Relaxed surfaces of TiMnAs (P-62m)

Miller indices refer to the conventional cell with roughly a = 6.5 Å, c = 3.7 Å. A slab's termination, or an adsorbate's site, needn't be the most stable one. Unless it was free, the lattice is the bulk crystal's, which may come from another functional.

A (10-11) slab with C added as an adsorbate (9 As, 1 C, 9 Mn and 9 Ti atoms, net moment 3.2 μB), relaxed in RPBE with the first 17 atoms held:
28
Lattice="6.493 0 0 -3.2232 6.6735 0 0 0 23.4874" pbc="T T F"
Mn -1.603 5.862 6.269
Ti 1.331 1.927 6.816
As 0.01 4.14 6.935
Mn 2.427 4.566 7.059
As 6.239 0.09 7.449
Ti 3.675 0.007 7.73
As 3.403 2.568 8.023
Mn -0.741 2.214 8.402
Ti -1.892 4.713 8.852
Mn 1.624 0.958 9.118
Ti 1.338 3.861 9.392
Mn 2.455 6.443 9.871
As 0.014 6.044 10.123
As 0.002 1.915 10.626
Ti 3.818 1.915 10.626
As 3.256 4.456 11.13
Mn -0.805 4.06 11.381
Ti -1.899 6.631 11.852
Mn 1.621 2.861 12.169
Ti 1.425 5.776 12.461
Mn 5.706 1.556 12.863
As 3.301 1.308 13.298
Ti 3.809 4.108 13.56
C 3.252 6.406 13.639
As 0.062 3.755 13.862
Mn -1.071 5.84 13.9
Ti 1.042 1.395 14.524
As 3.611 5.807 15.546

A (10-11) slab (9 As, 9 Mn and 9 Ti atoms, net moment 4.1 μB), relaxed in RPBE with the first 17 atoms held:
27
Lattice="6.493 0 0 -3.2232 6.6735 0 0 0 23.4874" pbc="T T F"
Mn -1.603 5.862 6.269
Ti 1.331 1.927 6.816
As 0.01 4.14 6.935
Mn 2.427 4.566 7.059
As 6.239 0.09 7.449
Ti 3.675 0.007 7.73
As 3.403 2.568 8.023
Mn -0.741 2.214 8.402
Ti -1.892 4.713 8.852
Mn 1.624 0.958 9.118
Ti 1.338 3.861 9.392
Mn 2.455 6.443 9.871
As 0.014 6.044 10.123
As 0.002 1.915 10.626
Ti 3.818 1.915 10.626
As 3.256 4.456 11.13
Mn -0.805 4.06 11.381
Ti -1.892 6.645 11.881
Mn 1.64 2.822 12.172
Ti 1.344 5.698 12.38
Mn -0.738 1.639 12.88
As 3.395 1.251 13.262
Ti 3.879 3.825 13.447
As 0.046 3.797 13.855
Mn -0.935 5.891 14.069
As 3.122 6.212 14.284
Ti 1.207 1.676 14.424

A (10-11) slab with CO added as an adsorbate (9 As, 1 C, 9 Mn, 1 O and 9 Ti atoms, net moment 2.9 μB), relaxed in RPBE with the first 16 atoms held:
29
Lattice="6.493 0 0 -3.2232 6.6735 0 0 0 23.4874" pbc="T T F"
Ti 1.197 1.682 6.569
As 3.12 6.218 6.707
Mn -0.937 5.9 6.928
As 0.048 3.808 7.126
Ti 3.881 3.834 7.539
As 3.381 1.266 7.74
Mn -0.737 1.65 8.106
Ti 1.343 5.706 8.609
Mn 1.624 2.87 8.852
Ti -1.892 6.626 9.118
Mn -0.805 4.06 9.606
As 3.256 4.456 9.857
As 0.002 1.915 10.362
Ti 3.818 1.915 10.362
As 0.014 6.044 10.864
Mn 2.455 6.443 11.117
Ti 1.339 3.869 11.615
Mn 1.584 0.959 11.964
Ti -1.897 4.777 12.116
Mn -0.754 2.225 12.604
As 3.371 2.586 12.915
Ti 3.678 0.008 13.294
As 6.258 0.129 13.582
Mn 2.422 4.593 13.913
As -0.032 4.147 14.044
Ti 1.363 1.993 14.313
Mn -1.461 6.057 14.568
C 2.365 0.589 15.74
O 2.516 1.624 16.37

A (10-11) slab (9 As, 9 Mn and 9 Ti atoms, net moment 3.9 μB), relaxed in RPBE with the first 16 atoms held:
27
Lattice="6.493 0 0 -3.2232 6.6735 0 0 0 23.4874" pbc="T T F"
Ti 1.197 1.682 6.569
As 3.12 6.218 6.707
Mn -0.937 5.9 6.928
As 0.048 3.808 7.126
Ti 3.881 3.834 7.539
As 3.381 1.266 7.74
Mn -0.737 1.65 8.106
Ti 1.343 5.706 8.609
Mn 1.624 2.87 8.852
Ti -1.892 6.626 9.118
Mn -0.805 4.06 9.606
As 3.256 4.456 9.857
As 0.002 1.915 10.362
Ti 3.818 1.915 10.362
As 0.014 6.044 10.864
Mn 2.455 6.443 11.117
Ti 1.352 3.872 11.618
Mn 1.59 0.961 11.969
Ti -1.876 4.777 12.121
Mn -0.751 2.244 12.586
As 3.4 2.602 12.959
Ti 3.665 0.025 13.257
As 6.201 0.135 13.587
Mn 2.427 4.594 13.928
As 0.013 4.163 14.059
Ti 1.341 1.946 14.201
Mn -1.616 5.872 14.661
